Relaxed structures from a DFT study of these cases:
- (dimethylamino)trimethylsilane adsorbed on Si(110), with one H on each top Si atom
- the reaction Si-H* + SiMe3(NMe2) → Si-SiMe3* + HNMe2 (SiMe3(NMe2) = (dimethylamino)trimethylsilane) on Si(110), with one H on each top Si atom
- the reaction Si-H* + SiMe3(NMe2) → Si-NMe2* + SiHMe3 (SiMe3(NMe2) = (dimethylamino)trimethylsilane) on Si(110), with one H on each top Si atom

They can include metastable forms and reference structures, such as a clean host or a free molecule. Learned potentials proposed many of the starting structures, and made any amorphous part.

A slab (C5H39NSi61), relaxed in r2SCAN+rVV10 with the first 24 atoms held:
106
Lattice="11.531 0 0 0 10.8715 0 0 0 30" pbc="T T F"
H 0 0.874 6
H 3.844 0.874 6
H 7.687 0.874 6
H 1.922 3.203 6
H 5.766 3.203 6
H 9.609 3.203 6
H 0 6.31 6
H 3.844 6.31 6
H 7.687 6.31 6
H 1.922 8.639 6
H 5.766 8.639 6
H 9.609 8.639 6
Si 0 0 7.214
Si 3.844 0 7.214
Si 7.687 0 7.214
Si 1.922 4.077 7.214
Si 5.766 4.077 7.214
Si 9.609 4.077 7.214
Si 0 5.436 7.214
Si 3.844 5.436 7.214
Si 7.687 5.436 7.214
Si 1.922 9.513 7.214
Si 5.766 9.513 7.214
Si 9.609 9.513 7.214
Si 0 1.36 9.129
Si 3.844 1.361 9.126
Si 7.688 1.36 9.127
Si 1.922 2.719 9.129
Si 5.766 2.719 9.129
Si 9.609 2.719 9.13
Si 0 6.794 9.129
Si 3.844 6.795 9.128
Si 7.687 6.795 9.129
Si 1.921 8.153 9.128
Si 5.766 8.153 9.128
Si 9.609 8.153 9.129
Si -0.001 0 11.047
Si 1.923 4.078 11.05
Si 5.765 4.077 11.048
Si 9.608 4.079 11.05
Si 3.844 5.438 11.049
Si 1.921 9.513 11.045
Si 5.765 9.513 11.045
Si 9.609 9.511 11.049
Si 3.844 10.87 11.04
Si 7.688 10.87 11.043
Si 0 5.437 11.05
Si 7.686 5.438 11.05
Si 3.843 1.348 12.962
Si 7.686 1.356 12.962
Si 11.529 1.359 12.967
Si 1.924 2.713 12.966
Si 5.763 2.712 12.964
Si 9.607 2.718 12.968
Si 0.002 6.796 12.971
Si 3.846 6.801 12.968
Si 7.684 6.799 12.97
Si 1.923 8.159 12.968
Si 5.766 8.166 12.973
Si 9.609 8.154 12.971
Si 1.924 4.079 14.877
Si 5.765 4.081 14.872
Si 9.608 4.086 14.879
Si 0.002 5.424 14.879
Si 3.844 5.423 14.871
Si 7.684 5.427 14.878
Si 1.92 9.527 14.88
Si 5.764 9.523 14.897
Si 9.609 9.523 14.882
Si 3.847 10.868 14.886
Si 7.687 10.866 14.876
Si 11.529 10.868 14.88
H 3.842 0.916 16.06
H 7.706 0.891 16.072
H 11.527 0.874 16.092
H 1.928 3.207 16.093
H 5.762 3.21 16.088
H 9.606 3.213 16.093
H 0.005 6.295 16.095
H 3.846 6.288 16.09
H 7.679 6.297 16.095
H 1.903 8.641 16.084
H 5.775 8.618 16.083
H 9.607 8.652 16.098
H 3.728 8.019 17.578
H 2.23 0.081 17.673
H 6.052 1.447 17.81
H 7.183 10.193 17.965
H 4.397 1.618 18.394
N 5.195 10.551 18.547
C 5.35 1.123 18.586
C 3.666 8.064 18.667
H 6.353 8.799 18.656
C 6.47 9.881 18.736
C 2.274 10.802 18.754
H 2.71 7.623 18.964
H 1.371 10.262 19.049
H 4.456 7.428 19.075
H 2.233 0.913 19.229
Si 3.784 9.828 19.268
H 5.739 1.486 19.552
H 6.929 10.105 19.713
C 3.883 9.824 21.142
H 4.757 9.27 21.493
H 3.952 10.839 21.541
H 3 9.357 21.586

A slab (C5H39NSi61), relaxed in r2SCAN+rVV10 with the first 24 atoms held:
106
Lattice="11.531 0 0 0 10.8715 0 0 0 30" pbc="T T F"
H 0 0.874 6
H 3.844 0.874 6
H 7.687 0.874 6
H 1.922 3.203 6
H 5.766 3.203 6
H 9.609 3.203 6
H 0 6.31 6
H 3.844 6.31 6
H 7.687 6.31 6
H 1.922 8.639 6
H 5.766 8.639 6
H 9.609 8.639 6
Si 0 0 7.214
Si 3.844 0 7.214
Si 7.687 0 7.214
Si 1.922 4.077 7.214
Si 5.766 4.077 7.214
Si 9.609 4.077 7.214
Si 0 5.436 7.214
Si 3.844 5.436 7.214
Si 7.687 5.436 7.214
Si 1.922 9.513 7.214
Si 5.766 9.513 7.214
Si 9.609 9.513 7.214
Si 0 1.359 9.129
Si 3.844 1.36 9.126
Si 7.688 1.359 9.129
Si 1.921 2.718 9.128
Si 5.766 2.718 9.128
Si 9.609 2.718 9.13
Si -0.001 6.796 9.129
Si 3.844 6.797 9.127
Si 7.688 6.795 9.129
Si 1.921 8.154 9.129
Si 5.766 8.154 9.129
Si 9.609 8.154 9.129
Si 0 0 11.049
Si 3.843 -0.001 11.042
Si 7.687 0 11.049
Si 1.921 4.079 11.044
Si 5.766 4.079 11.044
Si 9.609 4.078 11.05
Si -0.001 5.437 11.049
Si 3.843 5.437 11.043
Si 7.687 5.437 11.049
Si 1.922 9.512 11.05
Si 5.765 9.512 11.05
Si 9.609 9.513 11.049
Si 0.001 1.36 12.968
Si 3.843 1.363 12.955
Si 7.686 1.36 12.968
Si 1.921 2.721 12.963
Si 5.765 2.722 12.964
Si 9.609 2.719 12.97
Si 0 6.795 12.971
Si 3.843 6.789 12.966
Si 7.687 6.796 12.971
Si 1.923 8.152 12.971
Si 5.763 8.153 12.972
Si 9.609 8.155 12.97
Si 1.921 4.08 14.88
Si 5.765 4.081 14.88
Si 9.608 4.086 14.882
Si 0.002 5.425 14.881
Si 3.843 5.42 14.876
Si 7.685 5.426 14.881
Si 1.923 9.524 14.88
Si 5.764 9.525 14.882
Si 9.609 9.524 14.88
Si 0 10.866 14.88
Si 3.842 10.868 14.863
Si 7.687 10.867 14.88
H 0 0.87 16.093
H 3.839 0.889 16.06
H 7.69 0.872 16.092
H 1.916 3.194 16.081
H 5.771 3.196 16.081
H 9.608 3.211 16.095
H 0.004 6.299 16.095
H 3.843 6.328 16.062
H 7.682 6.299 16.096
H 1.93 8.655 16.098
H 5.757 8.655 16.099
H 9.609 8.651 16.094
H 2.186 1.502 17.642
H 5.513 1.47 17.587
H 5.063 5.593 17.945
H 2.642 5.572 17.954
N 3.868 3.964 18.531
H 1.774 4.148 18.531
H 5.959 4.186 18.522
C 2.34 1.46 18.722
C 5.419 1.467 18.674
C 2.662 4.761 18.691
C 5.06 4.783 18.684
H 2.42 0.407 19.004
H 5.373 0.424 19.001
H 6.333 1.895 19.092
H 1.444 1.856 19.205
Si 3.886 2.372 19.245
H 2.585 5.225 19.688
H 5.133 5.251 19.68
C 3.917 2.462 21.119
H 3.044 2.991 21.509
H 4.808 2.983 21.479
H 3.92 1.463 21.565

A slab (C5H39NSi61), relaxed in r2SCAN+rVV10 with the first 24 atoms held:
106
Lattice="11.531 0 0 0 10.8715 0 0 0 30" pbc="T T F"
H 0 0.874 6
H 3.844 0.874 6
H 7.687 0.874 6
H 1.922 3.203 6
H 5.766 3.203 6
H 9.609 3.203 6
H 0 6.31 6
H 3.844 6.31 6
H 7.687 6.31 6
H 1.922 8.639 6
H 5.766 8.639 6
H 9.609 8.639 6
Si 0 0 7.214
Si 3.844 0 7.214
Si 7.687 0 7.214
Si 1.922 4.077 7.214
Si 5.766 4.077 7.214
Si 9.609 4.077 7.214
Si 0 5.436 7.214
Si 3.844 5.436 7.214
Si 7.687 5.436 7.214
Si 1.922 9.513 7.214
Si 5.766 9.513 7.214
Si 9.609 9.513 7.214
Si 0.001 1.359 9.128
Si 3.844 1.359 9.13
Si 7.687 1.359 9.128
Si 1.922 2.718 9.129
Si 5.765 2.718 9.129
Si 9.609 2.717 9.126
Si 0.001 6.795 9.129
Si 3.844 6.795 9.129
Si 7.687 6.795 9.129
Si 1.923 8.154 9.129
Si 5.765 8.154 9.129
Si 9.609 8.153 9.128
Si 3.844 -0.001 11.05
Si 1.922 4.078 11.048
Si 5.766 4.078 11.049
Si 9.609 4.079 11.041
Si 3.844 5.437 11.049
Si 7.687 5.438 11.05
Si 1.922 9.511 11.049
Si 5.765 9.512 11.049
Si 9.609 9.511 11.046
Si 0.001 10.87 11.045
Si 7.687 10.87 11.045
Si 0 5.438 11.05
Si 0 1.357 12.962
Si 3.844 1.359 12.97
Si 7.688 1.357 12.963
Si 1.921 2.717 12.967
Si 5.767 2.717 12.967
Si 9.609 2.716 12.952
Si -0.001 6.795 12.974
Si 3.844 6.796 12.97
Si 7.689 6.795 12.973
Si 1.921 8.155 12.972
Si 5.767 8.155 12.972
Si 9.609 8.159 12.969
Si 0 0 14.879
Si 7.689 -0.001 14.88
Si 1.923 4.081 14.88
Si 5.765 4.082 14.88
Si 9.608 4.078 14.861
Si 3.844 5.426 14.879
Si 7.689 5.422 14.882
Si 11.529 5.421 14.883
Si 1.92 9.526 14.882
Si 5.769 9.525 14.882
Si 9.61 9.53 14.879
Si 3.845 10.864 14.883
H 0.003 0.887 16.079
H 3.846 0.867 16.096
H 7.686 0.886 16.081
H 1.929 3.204 16.09
H 5.76 3.205 16.091
H 9.607 3.18 16.052
H 3.843 6.297 16.094
H 7.697 6.291 16.099
H 11.521 6.29 16.101
H 9.611 8.631 16.073
H 1.915 8.653 16.097
H 5.773 8.652 16.097
H 7.899 2.665 17.569
H 11.32 2.668 17.552
H 8.406 9.566 18.004
H 10.833 9.571 17.994
H 0.179 0.12 18.566
H 7.526 0.115 18.573
N 9.618 0.315 18.57
C 8.068 2.804 18.639
C 11.16 2.81 18.622
C 8.42 10.382 18.736
C 10.818 10.385 18.73
H 8.153 3.879 18.823
H 11.072 3.885 18.804
H 0.525 2.467 19.145
Si 9.618 1.934 19.218
H 7.178 2.456 19.168
H 8.347 9.923 19.736
H 10.895 9.922 19.728
C 9.629 1.935 21.095
H 8.753 1.423 21.5
H 10.517 1.436 21.49
H 9.624 2.955 21.49

A slab (C5H39NSi61), relaxed in r2SCAN+rVV10 with the first 24 atoms held:
106
Lattice="11.531 0 0 0 10.8715 0 0 0 30" pbc="T T F"
H 0 0.874 6
H 3.844 0.874 6
H 7.687 0.874 6
H 1.922 3.203 6
H 5.766 3.203 6
H 9.609 3.203 6
H 0 6.31 6
H 3.844 6.31 6
H 7.687 6.31 6
H 1.922 8.639 6
H 5.766 8.639 6
H 9.609 8.639 6
Si 0 0 7.214
Si 3.844 0 7.214
Si 7.687 0 7.214
Si 1.922 4.077 7.214
Si 5.766 4.077 7.214
Si 9.609 4.077 7.214
Si 0 5.436 7.214
Si 3.844 5.436 7.214
Si 7.687 5.436 7.214
Si 1.922 9.513 7.214
Si 5.766 9.513 7.214
Si 9.609 9.513 7.214
Si 0 1.358 9.13
Si 3.843 1.358 9.129
Si 7.687 1.359 9.129
Si 1.922 2.717 9.129
Si 5.765 2.716 9.125
Si 9.61 2.717 9.129
Si 0 6.795 9.13
Si 3.843 6.796 9.129
Si 7.688 6.797 9.125
Si 1.921 8.155 9.13
Si 5.765 8.154 9.129
Si 9.61 8.155 9.129
Si 7.687 0 11.048
Si 1.922 4.077 11.048
Si 5.765 4.078 11.039
Si 9.609 4.077 11.048
Si 0 5.436 11.049
Si 3.843 5.436 11.048
Si 7.687 5.435 11.039
Si 5.764 9.512 11.049
Si 9.609 9.513 11.049
Si 0 0 11.051
Si 3.843 0.001 11.05
Si 1.922 9.512 11.051
Si 3.846 1.363 12.968
Si 7.684 1.362 12.966
Si 11.529 1.361 12.97
Si 1.921 2.72 12.969
Si 5.765 2.727 12.96
Si 9.607 2.721 12.972
Si 0 6.794 12.971
Si 3.845 6.788 12.973
Si 7.687 6.787 12.958
Si 9.607 8.149 12.966
Si 1.924 8.151 12.972
Si 5.766 8.15 12.968
Si 1.919 4.083 14.883
Si 5.771 4.083 14.879
Si 9.604 4.088 14.885
Si 3.846 5.422 14.89
Si 7.684 5.432 14.875
Si 11.529 5.428 14.884
Si 1.925 9.524 14.88
Si 5.766 9.52 14.878
Si 9.607 9.517 14.876
Si 3.847 10.868 14.88
Si 7.688 10.863 14.874
Si 11.529 10.861 14.879
H 7.688 6.351 16.049
H 3.851 0.869 16.096
H 7.696 0.863 16.088
H 11.525 0.861 16.095
H 1.908 3.2 16.089
H 5.781 3.166 16.054
H 9.602 3.209 16.095
H 0 6.303 16.097
H 3.845 6.305 16.096
H 5.763 8.646 16.092
H 9.603 8.646 16.092
H 1.926 8.653 16.096
H 4.003 3.797 17.567
H 6.733 2.089 17.875
H 6.776 7.103 17.92
H 8.688 5.666 18.014
H 5.201 6.536 18.477
C 4.025 3.958 18.647
H 8.535 4.009 18.604
N 6.74 5.104 18.564
C 8.18 5.03 18.749
C 6.274 6.477 18.667
C 6.52 2.202 18.94
H 3.538 4.913 18.855
H 3.414 3.177 19.107
H 5.825 1.407 19.224
Si 5.766 3.868 19.318
H 7.448 2.03 19.49
H 8.503 5.37 19.747
H 6.475 6.924 19.655
C 5.697 4.095 21.18
H 5.247 5.054 21.451
H 6.695 4.062 21.623
H 5.102 3.31 21.653

A slab (C5H39NSi61), relaxed in r2SCAN+rVV10 with the first 24 atoms held:
106
Lattice="11.531 0 0 0 10.8715 0 0 0 30" pbc="T T F"
H 0 0.874 6
H 3.844 0.874 6
H 7.687 0.874 6
H 1.922 3.203 6
H 5.766 3.203 6
H 9.609 3.203 6
H 0 6.31 6
H 3.844 6.31 6
H 7.687 6.31 6
H 1.922 8.639 6
H 5.766 8.639 6
H 9.609 8.639 6
Si 0 0 7.214
Si 3.844 0 7.214
Si 7.687 0 7.214
Si 1.922 4.077 7.214
Si 5.766 4.077 7.214
Si 9.609 4.077 7.214
Si 0 5.436 7.214
Si 3.844 5.436 7.214
Si 7.687 5.436 7.214
Si 1.922 9.513 7.214
Si 5.766 9.513 7.214
Si 9.609 9.513 7.214
Si 0.001 1.36 9.129
Si 3.844 1.36 9.129
Si 7.687 1.361 9.126
Si 1.922 2.719 9.13
Si 5.765 2.719 9.129
Si 9.61 2.718 9.129
Si 0.001 6.794 9.129
Si 3.843 6.794 9.13
Si 7.687 6.794 9.129
Si 1.922 8.154 9.129
Si 5.765 8.153 9.129
Si 9.61 8.152 9.125
Si 0 0.001 11.049
Si 3.843 0.001 11.049
Si 7.687 0.001 11.042
Si 5.765 4.077 11.049
Si 0 5.436 11.05
Si 3.843 5.434 11.049
Si 7.688 5.435 11.049
Si 1.922 9.514 11.048
Si 5.765 9.514 11.047
Si 9.609 9.515 11.039
Si 1.921 4.075 11.051
Si 9.61 4.075 11.05
Si 3.844 1.358 12.971
Si 7.688 1.356 12.963
Si 11.53 1.351 12.976
Si 1.919 2.715 12.972
Si 5.767 2.716 12.968
Si 9.61 2.716 12.971
Si 3.844 6.795 12.968
Si 7.69 6.799 12.965
Si 11.528 6.8 12.966
Si 1.923 8.154 12.967
Si 5.766 8.155 12.966
Si 9.609 8.164 12.959
Si 1.92 4.089 14.88
Si 5.768 4.085 14.878
Si 9.609 4.089 14.879
Si 3.845 5.427 14.879
Si 7.687 5.432 14.876
Si 11.53 5.434 14.878
Si 1.925 9.517 14.881
Si 5.767 9.518 14.879
Si 9.604 9.513 14.882
Si 3.845 10.862 14.883
Si 7.687 10.863 14.874
Si 11.529 10.853 14.89
H 0.01 0.867 16.095
H 3.847 0.863 16.097
H 7.675 0.888 16.069
H 1.916 3.218 16.096
H 5.772 3.214 16.094
H 9.61 3.22 16.096
H 3.848 6.3 16.093
H 7.683 6.306 16.091
H 11.529 6.308 16.092
H 1.936 8.636 16.09
H 5.77 8.636 16.087
H 9.584 8.6 16.057
H 9.523 1.303 17.599
H 11.37 8.637 17.708
H 9.374 7.309 17.921
H 6.806 10.29 17.932
H 11.451 10.243 18.439
C 11.049 9.236 18.57
N 9.602 9.265 18.648
C 9.519 1.316 18.691
C 9.05 7.93 18.766
H 7.959 7.961 18.751
H 10.542 1.494 19.028
H 8.921 2.174 19.01
C 6.972 10.488 18.994
H 6.473 0.559 19.237
Si 8.795 10.613 19.39
H 11.517 8.794 19.464
H 6.475 9.702 19.565
H 9.368 7.416 19.687
C 9.004 10.636 21.254
H 10.057 10.709 21.535
H 8.486 0.617 21.704
H 8.601 9.729 21.712

A slab (C5H39NSi61), relaxed in r2SCAN+rVV10 with the first 24 atoms held:
106
Lattice="11.531 0 0 0 10.8715 0 0 0 30" pbc="T T F"
H 0 0.874 6
H 3.844 0.874 6
H 7.687 0.874 6
H 1.922 3.203 6
H 5.766 3.203 6
H 9.609 3.203 6
H 0 6.31 6
H 3.844 6.31 6
H 7.687 6.31 6
H 1.922 8.639 6
H 5.766 8.639 6
H 9.609 8.639 6
Si 0 0 7.214
Si 3.844 0 7.214
Si 7.687 0 7.214
Si 1.922 4.077 7.214
Si 5.766 4.077 7.214
Si 9.609 4.077 7.214
Si 0 5.436 7.214
Si 3.844 5.436 7.214
Si 7.687 5.436 7.214
Si 1.922 9.513 7.214
Si 5.766 9.513 7.214
Si 9.609 9.513 7.214
Si 0 1.36 9.129
Si 3.844 1.361 9.125
Si 7.687 1.359 9.129
Si 1.922 2.719 9.129
Si 5.766 2.719 9.129
Si 9.608 2.719 9.129
Si -0.001 6.795 9.129
Si 3.844 6.795 9.129
Si 7.687 6.795 9.129
Si 1.921 8.152 9.126
Si 5.766 8.153 9.129
Si 9.609 8.153 9.129
Si -0.001 -0.001 11.047
Si 7.687 -0.001 11.048
Si 1.922 4.078 11.049
Si 5.765 4.077 11.049
Si 9.608 4.078 11.049
Si 0 5.436 11.049
Si 1.922 9.512 11.042
Si 5.765 9.512 11.048
Si 9.609 9.512 11.049
Si 3.844 10.87 11.038
Si 3.844 5.438 11.05
Si 7.686 5.438 11.051
Si 3.843 1.349 12.957
Si 0 1.359 12.966
Si 7.688 1.358 12.967
Si 1.924 2.714 12.965
Si 5.762 2.713 12.966
Si 9.609 2.718 12.968
Si 0.001 6.797 12.968
Si 3.844 6.797 12.971
Si 7.684 6.798 12.972
Si 1.922 8.158 12.963
Si 5.764 8.162 12.976
Si 9.609 8.154 12.971
Si 3.839 0.001 14.879
Si 1.921 4.08 14.876
Si 5.763 4.079 14.878
Si 9.609 4.086 14.879
Si 0.002 5.427 14.877
Si 3.842 5.424 14.879
Si 7.684 5.425 14.88
Si 1.922 9.524 14.874
Si 5.763 9.532 14.89
Si 9.611 9.523 14.882
Si 0.001 10.866 14.878
Si 7.691 10.867 14.881
H 0.002 0.876 16.087
H 3.823 0.919 16.051
H 7.704 0.878 16.089
H 1.917 3.207 16.09
H 5.763 3.205 16.093
H 9.611 3.213 16.093
H 0.005 6.299 16.093
H 3.844 6.293 16.096
H 7.681 6.296 16.096
H 1.913 8.627 16.069
H 5.769 8.647 16.095
H 9.612 8.65 16.097
H 3.711 8.206 17.644
H 5.633 0.817 17.67
H 3.677 2.208 17.873
H 1.025 10.114 17.928
H 5.673 10.098 18.44
C 5.299 0.246 18.547
N 3.852 0.258 18.629
H 2.248 1.612 18.721
C 3.339 1.61 18.73
C 3.699 8.213 18.736
C 1.191 9.976 18.999
H 3.078 7.375 19.065
H 4.715 8.017 19.085
H 0.663 9.067 19.302
H 5.781 0.698 19.429
Si 3.01 9.819 19.399
H 0.721 10.811 19.522
H 3.679 2.128 19.641
C 3.216 9.837 21.263
H 4.268 9.748 21.547
H 2.678 9.011 21.735
H 2.835 10.766 21.695

A slab (C3H32Si61), relaxed in r2SCAN+rVV10 with the first 24 atoms held:
96
Lattice="11.531 0 0 0 10.8715 0 0 0 30" pbc="T T F"
H 0 0.874 6
H 3.844 0.874 6
H 7.687 0.874 6
H 1.922 3.203 6
H 5.766 3.203 6
H 9.609 3.203 6
H 0 6.309 6
H 3.844 6.309 6
H 7.687 6.309 6
H 1.922 8.639 6
H 5.766 8.639 6
H 9.609 8.639 6
Si 0 0 7.214
Si 3.844 0 7.214
Si 7.687 0 7.214
Si 1.922 4.077 7.214
Si 5.766 4.077 7.214
Si 9.609 4.077 7.214
Si 0 5.436 7.214
Si 3.844 5.436 7.214
Si 7.687 5.436 7.214
Si 1.922 9.513 7.214
Si 5.766 9.513 7.214
Si 9.609 9.513 7.214
Si 3.843 1.362 9.126
Si 7.691 1.356 9.125
Si 11.528 1.355 9.13
Si 1.918 2.719 9.131
Si 5.769 2.717 9.127
Si 9.61 2.718 9.127
Si 3.843 6.796 9.125
Si 7.691 6.8 9.123
Si 11.527 6.797 9.128
Si 1.919 8.15 9.121
Si 5.766 8.152 9.126
Si 9.611 8.162 9.152
Si 1.919 4.086 11.047
Si 5.77 4.086 11.039
Si 9.611 4.08 11.044
Si 3.845 5.438 11.042
Si 7.694 5.445 11.039
Si 1.917 9.509 11.034
Si 5.765 9.51 11.045
Si 3.84 10.864 11.036
Si 7.691 10.862 11.037
Si 11.527 10.867 11.049
Si 11.526 5.445 11.051
Si 9.61 9.5 11.106
Si 3.841 1.359 12.945
Si 7.687 1.357 12.937
Si 5.761 2.708 12.941
Si 1.923 8.152 12.95
Si 0.004 1.36 12.96
Si 1.922 2.72 12.96
Si 9.609 2.713 12.956
Si 3.845 6.795 12.962
Si 7.691 6.797 12.963
Si 11.526 6.799 12.98
Si 5.768 8.154 12.967
Si 9.609 8.164 13.079
Si 7.656 5.395 14.836
Si 1.935 9.532 14.841
Si 0.001 -0.001 14.871
Si 3.853 0.002 14.856
Si 7.703 0.014 14.852
Si 1.921 4.077 14.878
Si 5.743 4.055 14.854
Si 9.595 4.076 14.869
Si 3.839 5.422 14.869
Si 11.525 5.41 14.874
Si 5.781 9.539 14.865
Si 9.612 9.52 15.048
H 7.624 0.954 16.011
H 7.604 6.275 16.032
H 1.992 8.631 16.029
H 0.069 0.893 16.071
H 3.842 0.873 16.071
H 1.931 3.203 16.091
H 5.748 3.189 16.072
H 9.593 3.207 16.088
H 3.854 6.288 16.089
H 11.514 6.278 16.093
H 5.778 8.674 16.088
Si 9.71 8.975 17.389
H 0.464 7.949 17.587
H 9.167 6.547 17.671
H 9.424 0.56 17.836
H 7.704 7.534 17.791
H 0.541 9.701 17.806
C 8.766 7.495 18.033
C 11.473 8.811 18.004
H 7.907 10.564 18.087
C 8.989 10.503 18.212
H 8.862 7.504 19.124
H 11.422 8.679 19.09
H 9.202 10.442 19.283

A slab (C2H29NSi60), relaxed in r2SCAN+rVV10 with the first 24 atoms held:
92
Lattice="11.531 0 0 0 10.8715 0 0 0 30" pbc="T T F"
H 0 0.874 6
H 3.844 0.874 6
H 7.687 0.874 6
H 1.922 3.203 6
H 5.766 3.203 6
H 9.609 3.203 6
H 0 6.309 6
H 3.844 6.309 6
H 7.687 6.309 6
H 1.922 8.639 6
H 5.766 8.639 6
H 9.609 8.639 6
Si 0 0 7.214
Si 3.844 0 7.214
Si 7.687 0 7.214
Si 1.922 4.077 7.214
Si 5.766 4.077 7.214
Si 9.609 4.077 7.214
Si 0 5.436 7.214
Si 3.844 5.436 7.214
Si 7.687 5.436 7.214
Si 1.922 9.513 7.214
Si 5.766 9.513 7.214
Si 9.609 9.513 7.214
Si 3.844 1.364 9.122
Si 7.691 1.356 9.13
Si 11.527 1.356 9.13
Si 1.917 2.718 9.128
Si 5.77 2.718 9.128
Si 9.609 2.719 9.129
Si 3.844 6.795 9.126
Si 7.693 6.797 9.129
Si 11.525 6.797 9.129
Si 1.92 8.149 9.122
Si 5.767 8.149 9.122
Si 9.609 8.161 9.144
Si 1.911 4.086 11.04
Si 5.776 4.086 11.04
Si 3.844 5.431 11.042
Si 1.92 9.51 11.035
Si 5.767 9.51 11.035
Si 3.843 10.866 11.03
Si 7.692 10.864 11.048
Si 11.526 10.863 11.048
Si 9.609 4.076 11.051
Si 7.695 5.447 11.054
Si 11.522 5.447 11.054
Si 9.609 9.501 11.092
Si 3.843 1.385 12.921
Si 1.914 2.72 12.949
Si 5.773 2.72 12.949
Si 1.923 8.149 12.949
Si 5.764 8.15 12.949
Si 0 1.347 12.966
Si 7.687 1.347 12.967
Si 9.609 2.706 12.965
Si 3.844 6.79 12.959
Si 7.696 6.802 12.982
Si 11.522 6.801 12.982
Si 9.609 8.177 13.062
Si 3.843 0.042 14.824
Si 1.956 9.545 14.83
Si 5.732 9.546 14.831
Si 1.928 4.07 14.867
Si 5.759 4.07 14.867
Si 9.609 4.071 14.875
Si 0.006 5.407 14.872
Si 3.843 5.42 14.867
Si 7.681 5.405 14.871
Si 0.013 10.866 14.892
Si 7.676 10.865 14.892
Si 9.61 9.53 15.045
H 2.063 8.667 16.035
H 5.624 8.668 16.036
H 0.085 0.886 16.092
H 3.843 0.896 16.051
H 7.604 0.885 16.093
H 1.937 3.194 16.078
H 5.751 3.193 16.078
H 9.609 3.197 16.089
H 0.02 6.257 16.099
H 3.843 6.286 16.086
H 7.667 6.254 16.099
N 9.611 8.733 16.588
H 0.174 8.644 16.81
H 7.517 8.613 16.792
C 8.418 8.578 17.398
C 10.799 8.595 17.408
H 8.433 7.609 17.91
H 10.795 7.625 17.919
H 8.349 9.361 18.167
H 10.85 9.379 18.178
